Relaxed crystal structures

LaHg4In4Pb8 (I4/m), relaxed in r2SCAN:
{"group": "I4/m", "cell": {"a": 14.454, "c": 4.668}, "sites": [["La", "2a", 0, 0, 0], ["Pb", "8h", 0.2459, 0.9507, 0], ["In", "8h", 0.2965, 0.174, 0], ["Hg", "8h", 0.4774, 0.8892, 0], ["Pb", "8h", 0.3536, 0.3982, 0]]}

Hg4In4Pb9 (I4/m), relaxed in r2SCAN:
{"group": "I4/m", "cell": {"a": 13.963, "c": 4.991}, "sites": [["Pb", "2a", 0, 0, 0], ["Pb", "8h", 0.2436, 0.9377, 0], ["In", "8h", 0.2985, 0.1712, 0], ["Hg", "8h", 0.4786, 0.8897, 0], ["Pb", "8h", 0.348, 0.4086, 0]]}

LaRu4Bi12 (Im-3), relaxed in r2SCAN:
{"group": "Im-3", "cell": {"a": 9.721}, "sites": [["La", "2a", 0, 0, 0], ["Ru", "8c", 0.25, 0.25, 0.25], ["Bi", "24g", 0, 0.1606, 0.3353]]}

LaRu6Pd2Ga8 (I4/mmm), relaxed in r2SCAN:
{"group": "I4/mmm", "cell": {"a": 4.257, "c": 28.809}, "sites": [["La", "2a", 0, 0, 0], ["Pd", "4e", 0, 0, 0.4536], ["Ga", "8g", 0, 0.5, 0.0963], ["Ru", "4e", 0, 0, 0.1449], ["Ru", "4e", 0, 0, 0.3526], ["Ga", "8g", 0, 0.5, 0.1985], ["Ru", "4e", 0, 0, 0.2497]]}

LaPd6In8Pb2 (I4/mmm), relaxed in r2SCAN:
{"group": "I4/mmm", "cell": {"a": 4.583, "c": 34.582}, "sites": [["La", "2a", 0, 0, 0], ["Pb", "4e", 0, 0, 0.4559], ["In", "8g", 0, 0.5, 0.1062], ["Pd", "4e", 0, 0, 0.1524], ["Pd", "4e", 0, 0, 0.3445], ["In", "8g", 0, 0.5, 0.2023], ["Pd", "4e", 0, 0, 0.25]]}

LaRh5Pd2In9 (Amm2), relaxed in r2SCAN:
{"group": "Amm2", "cell": {"a": 4.585, "b": 4.572, "c": 31.191}, "sites": [["La", "2a", 0, 0, 0], ["In", "2b", 0.5, 0, 0.5167], ["Pd", "2a", 0, 0, 0.5729], ["Pd", "2b", 0.5, 0, 0.0724], ["In", "2a", 0, 0, 0.1223], ["In", "2b", 0.5, 0, 0.6234], ["Rh", "2a", 0, 0, 0.675], ["Rh", "2b", 0.5, 0, 0.1733], ["In", "2a", 0, 0, 0.2252], ["In", "2b", 0.5, 0, 0.7254], ["Rh", "2a", 0, 0, 0.7777], ["Rh", "2b", 0.5, 0, 0.2742], ["In", "2a", 0, 0, 0.3281], ["In", "2b", 0.5, 0, 0.8284], ["Rh", "2a", 0, 0, 0.8767], ["In", "2a", 0, 0, 0.4249], ["In", "2b", 0.5, 0, 0.925]]}

LaRu4Ir4Ga8 (I4/mmm), relaxed in r2SCAN:
{"group": "I4/mmm", "cell": {"a": 4.22, "c": 29.107}, "sites": [["La", "2a", 0, 0, 0], ["Ir", "4e", 0, 0, 0.4566], ["Ga", "8g", 0, 0.5, 0.0937], ["Ru", "4e", 0, 0, 0.1452], ["Ru", "4e", 0, 0, 0.3543], ["Ga", "8g", 0, 0.5, 0.1961], ["Ir", "4e", 0, 0, 0.2497]]}

LaRh5Pd2Ga9 (I4mm), relaxed in r2SCAN:
{"group": "I4mm", "cell": {"a": 4.266, "c": 28.915}, "sites": [["La", "2a", 0, 0, 0], ["Pd", "2a", 0, 0, 0.5515], ["Ga", "4b", 0, 0.5, 0.0958], ["Pd", "2a", 0, 0, 0.149], ["Rh", "2a", 0, 0, 0.6539], ["Ga", "4b", 0, 0.5, 0.2031], ["Rh", "2a", 0, 0, 0.2542], ["Rh", "2a", 0, 0, 0.756], ["Ga", "4b", 0, 0.5, 0.3079], ["Rh", "2a", 0, 0, 0.3573], ["Rh", "2a", 0, 0, 0.8609], ["Ga", "4b", 0, 0.5, 0.4119], ["Ga", "2a", 0, 0, 0.4661]]}

LaIr5Pd2Ga9 (I4mm), relaxed in r2SCAN:
{"group": "I4mm", "cell": {"a": 4.277, "c": 29.085}, "sites": [["La", "2a", 0, 0, 0], ["Pd", "2a", 0, 0, 0.5514], ["Ga", "4b", 0, 0.5, 0.0951], ["Pd", "2a", 0, 0, 0.1478], ["Ir", "2a", 0, 0, 0.6529], ["Ga", "4b", 0, 0.5, 0.2019], ["Ir", "2a", 0, 0, 0.254], ["Ir", "2a", 0, 0, 0.7556], ["Ga", "4b", 0, 0.5, 0.3076], ["Ir", "2a", 0, 0, 0.3583], ["Ir", "2a", 0, 0, 0.8617], ["Ga", "4b", 0, 0.5, 0.4131], ["Ga", "2a", 0, 0, 0.4668]]}

LaFe4Sb12 (Im-3), relaxed in r2SCAN:
{"group": "Im-3", "cell": {"a": 9.173}, "sites": [["La", "2a", 0, 0, 0], ["Fe", "8c", 0.25, 0.25, 0.25], ["Sb", "24g", 0, 0.1614, 0.3364]]}
